Hexagonal Sr2TlAsI2 from first principles

The formula and the starting structure were drawn at random, so another structure may well be more stable.

PBE: plane-wave DFT (GPAW), gave the structure
G0W0@PBEsol: many-body GW (VASP), at the PBE geometry
PET-MAD-S 1.6: machine-learned potential, relaxed for itself
r2SCAN: meta-GGA DFT (VASP), relaxed for itself

Computing times, on virtual CPUs of a shared server
Method | k-points | One run
PBE (GPAW) | 6×6×2 | 52 s on 2 CPUs
r2SCAN (VASP) | 6×6×2 | not given
HSE06 (VASP) | 3×3×1 | not given
G0W0@PBEsol (VASP) | 3×3×1 | not given
PET-MAD-S 1.6 | n/a | under 1 s on 1 CPU
One run is the wall time to compute the 6-atom cell from scratch, at fixed geometry with those k-points, plus any analysis of its bands, orbitals and charges, which differs between methods.

The G0W0@PBEsol gap is rough, as its k-mesh is coarse. Spin-orbit coupling is left out of the properties listed below, though the crystal holds I and Tl. The formation energy's elemental references include the I2 molecule.

The crystal is hexagonal, P-6m2 (No. 187), with a = 4.566 Å, c = 12.972 Å. Its sites are As 1e (2/3, 1/3, 0); Sr 2g (0, 0, 0.1325); I 2h (1/3, 2/3, 0.3179); Tl 1b (0, 0, 1/2). Tl has 6 I at 3.54 Å.

Property | PBE | G0W0@PBEsol | PET-MAD-S 1.6 | r2SCAN
Band gap (eV) | 0.29 | 0.88 | n/a | 0.32
Formation energy (eV/atom) | −1.169 | n/a | −1.388 | −1.370
Volume per atom (Å³) | 39.03 | n/a | 37.93 | 38.32
Bulk modulus (GPa) | 23 | n/a | 25 | n/a
Shear modulus (GPa) | 12 | n/a | 11 | n/a
Highest TO phonon at Γ (cm⁻¹) | 161 | n/a | 167 | n/a

At 0 K, PBE finds no imaginary vibration at the zone centre.